Relaxed structures from a DFT study of Al vacancy in CuAl2 (I4/mcm)

They can include metastable forms and reference structures, such as a clean host or a free molecule. Learned potentials proposed many of the starting structures, and made any amorphous part.

A periodic cell (Al63Cu32), relaxed in r2SCAN:
95
Lattice="0 12.0034 0 -12.0034 0 0 -6.0017 6.0017 9.5986" pbc="T T T"
Cu -8.985 2.998 1.2
Cu -2.975 2.969 1.196
Cu -12.019 5.993 1.198
Cu -6.03 6.026 1.196
Cu -9.008 9.002 1.198
Cu -3.008 8.985 1.198
Cu -12.002 11.996 1.198
Cu -6.003 12.019 1.2
Al -3.997 5.003 2.32
Al -11.031 2.036 2.402
Al -5.037 2.059 2.398
Al -12.947 3.939 2.408
Al -6.941 3.963 2.398
Al -9.958 5.045 2.396
Al -2.06 6.941 2.411
Al -8.052 6.967 2.41
Al -11.043 8.043 2.398
Al -5.062 8.057 2.408
Al -12.962 9.961 2.398
Al -6.965 9.973 2.402
Al -9.965 11.039 2.387
Al -3.957 11.046 2.396
Al -8.069 12.935 2.425
Al -2.034 12.952 2.41
Cu -8.991 3.006 3.6
Cu -2.998 3.007 3.593
Cu -12.005 6.004 3.598
Cu -5.994 6.003 3.593
Cu -9.001 9.007 3.601
Cu -2.997 9 3.598
Cu -11.998 12.004 3.601
Cu -5.994 12.013 3.6
Al -11.048 3.955 4.798
Al -5.032 3.968 4.813
Al -14.05 5.051 4.792
Al -8.045 5.053 4.802
Al -9.95 6.958 4.794
Al -3.95 6.954 4.792
Al -6.955 8.048 4.798
Al -12.947 8.057 4.812
Al -11.034 9.97 4.783
Al -5.047 9.956 4.798
Al -14.047 11.054 4.794
Al -8.049 11.053 4.803
Al -9.952 12.956 4.803
Al -3.948 12.96 4.802
Al -12.956 14.05 4.798
Al -6.945 14.059 4.784
Cu -11.996 6.012 5.996
Cu -5.996 6.002 5.995
Cu -14.993 9.008 5.996
Cu -9 9.009 6.003
Cu -11.996 12.004 6.003
Cu -6.003 12.006 5.998
Cu -15.002 15.009 5.995
Cu -8.998 15.002 5.998
Al -15.967 5.037 7.209
Al -9.959 5.044 7.2
Al -14.072 6.933 7.171
Al -8.036 6.95 7.186
Al -5.029 8.037 7.193
Al -11.039 8.061 7.197
Al -6.945 9.941 7.188
Al -12.943 9.966 7.198
Al -15.96 11.046 7.2
Al -8.062 12.942 7.185
Al -14.053 12.969 7.186
Al -5.042 14.044 7.197
Al -11.064 14.059 7.188
Al -12.967 15.976 7.194
Al -6.96 15.962 7.197
Al -10 11.004 7.277
Cu -12.005 6.019 8.396
Cu -6 5.994 8.398
Cu -14.986 9 8.396
Cu -8.976 8.97 8.399
Cu -12.033 12.028 8.4
Cu -6.018 11.995 8.398
Cu -15.01 15.004 8.398
Cu -9.01 14.986 8.398
Al -15.964 6.956 9.597
Al -9.941 6.963 9.598
Al -12.986 8.019 9.597
Al -6.933 8.041 9.597
Al -17.031 9.963 9.597
Al -8.064 11.007 9.597
Al -14.041 11.063 9.597
Al -9.997 12.939 9.597
Al -15.971 12.952 9.597
Al -6.957 14.047 9.597
Al -12.963 14.071 9.597
Al -17.052 15.955 9.597
Al -11.042 15.976 9.597
Al -14.048 17.044 9.597
Al -8.052 17.036 9.597
